Relaxed structures: Pm-3m RbCaF3(100) on Fm-3m CsH(100)

1 cell of RbCaF3(100) on 1 of CsH(100), with [001] along [011]; the film is strained by +0.6% and +0.6% in the plane and +0.0% along its normal. The learned potential PET-MAD placed the film on the substrate, for up to three pairs of terminations. DFT then relaxed up to 6 Å on each side of the interface, with the rest of the substrate held and the rest of the film rigid, and the same atoms of each slab alone.

The interface (5 Ca, 6 Cs, 15 F, 6 H and 5 Rb atoms), relaxed in r2SCAN+rVV10:
37
Lattice="4.4652 0 0 0 4.4652 0 0 0 51.2" pbc="T T F"
Cs 2.232 2.231 6.619
H 4.46 4.459 6.684
Cs 0.012 0.009 9.773
H 2.224 2.231 9.76
H 0 0 12.939
Cs 2.233 2.233 12.939
Cs 0 0 16.096
H 2.233 2.233 16.096
Cs 2.216 2.213 19.234
H 4.449 4.445 19.266
H 2.221 2.201 22.331
Cs 4.453 4.434 22.426
Ca 2.221 2.2 24.624
F 4.453 2.2 24.69
F 2.22 4.433 24.69
F 2.22 2.2 26.834
Rb 4.455 4.431 26.85
Ca 2.221 2.199 29.039
F 4.454 2.199 29.039
F 2.221 4.432 29.039
F 2.221 2.199 31.258
Rb 4.454 4.432 31.258
Ca 2.221 2.199 33.477
F 4.454 2.199 33.477
F 2.221 4.432 33.477
F 2.221 2.199 35.696
Rb 4.454 4.432 35.696
Ca 2.221 2.199 37.915
F 4.454 2.199 37.915
F 2.221 4.432 37.915
F 2.223 2.203 40.126
Rb 4.447 4.428 40.092
F 4.451 2.195 42.319
F 2.219 4.432 42.314
Ca 2.217 2.198 42.353
Rb 4.453 4.431 44.319
F 2.219 2.203 44.55

The strained slab of Pm-3m RbCaF3(100) alone (5 Ca, 15 F and 5 Rb atoms), relaxed in r2SCAN+rVV10:
25
Lattice="4.4652 0 0 0 4.4652 0 0 0 33.6" pbc="T T F"
Ca 2.217 2.193 6.866
F 4.449 2.193 6.88
F 2.216 4.426 6.876
F 2.214 2.192 9.021
Rb 4.456 4.428 8.993
Ca 2.218 2.194 11.235
F 4.451 2.194 11.235
F 2.218 4.427 11.235
F 2.218 2.194 13.454
Rb 4.451 4.427 13.454
Ca 2.218 2.194 15.673
F 4.451 2.194 15.673
F 2.218 4.427 15.673
F 2.218 2.194 17.892
Rb 4.451 4.427 17.892
Ca 2.218 2.194 20.111
F 4.451 2.194 20.111
F 2.218 4.427 20.111
F 2.22 2.198 22.322
Rb 4.444 4.423 22.288
Ca 2.214 2.193 24.549
F 4.448 2.191 24.515
F 2.216 4.427 24.51
Rb 4.45 4.426 26.515
F 2.216 2.199 26.746

The interface (5 Ca, 6 Cs, 15 F, 6 H and 5 Rb atoms), relaxed in r2SCAN+rVV10:
37
Lattice="4.4652 0 0 0 4.4652 0 0 0 51.84" pbc="T T F"
Cs 2.232 2.231 6.656
H 4.46 4.459 6.721
Cs 0.012 0.009 9.81
H 2.224 2.231 9.797
H 0 0 12.976
Cs 2.233 2.233 12.976
Cs 0 0 16.133
H 2.233 2.233 16.133
Cs 2.247 2.185 19.302
H 0.012 4.415 19.262
Cs 0.024 4.373 22.417
H 2.255 2.137 22.53
F 0.041 4.31 25.281
Rb 2.267 2.113 25.487
F 0.037 2.091 27.524
Ca 0.039 4.325 27.485
F 2.271 4.324 27.524
Rb 2.27 2.087 29.732
F 0.04 4.321 29.706
F 0.039 2.086 31.913
Ca 0.039 4.319 31.913
F 2.272 4.319 31.913
Rb 2.272 2.086 34.133
F 0.039 4.319 34.133
F 0.039 2.086 36.352
Ca 0.039 4.319 36.352
F 2.272 4.319 36.352
Rb 2.272 2.086 38.571
F 0.039 4.319 38.571
F 0.039 2.086 40.79
Ca 0.039 4.319 40.79
F 2.272 4.319 40.79
Rb 2.269 2.086 43.03
F 0.04 4.32 43.008
F 0.031 2.085 45.168
Ca 0.037 4.317 45.161
F 2.269 4.317 45.163

The strained slab of Pm-3m RbCaF3(100) alone (5 Ca, 15 F and 5 Rb atoms), relaxed in r2SCAN+rVV10:
25
Lattice="4.4652 0 0 0 4.4652 0 0 0 33.6" pbc="T T F"
F 0.038 4.314 6.867
Rb 2.271 2.076 7.089
F 0.038 2.078 9.1
Ca 0.038 4.31 9.054
F 2.271 4.307 9.097
Rb 2.272 2.08 11.314
F 0.039 4.311 11.283
F 0.041 2.079 13.49
Ca 0.041 4.312 13.49
F 2.273 4.312 13.49
Rb 2.273 2.079 15.709
F 0.041 4.312 15.709
F 0.041 2.079 17.928
Ca 0.041 4.312 17.928
F 2.273 4.312 17.928
Rb 2.273 2.079 20.147
F 0.041 4.312 20.147
F 0.041 2.079 22.366
Ca 0.041 4.312 22.366
F 2.273 4.312 22.366
Rb 2.27 2.079 24.607
F 0.041 4.313 24.584
F 0.033 2.078 26.745
Ca 0.038 4.31 26.737
F 2.271 4.31 26.739
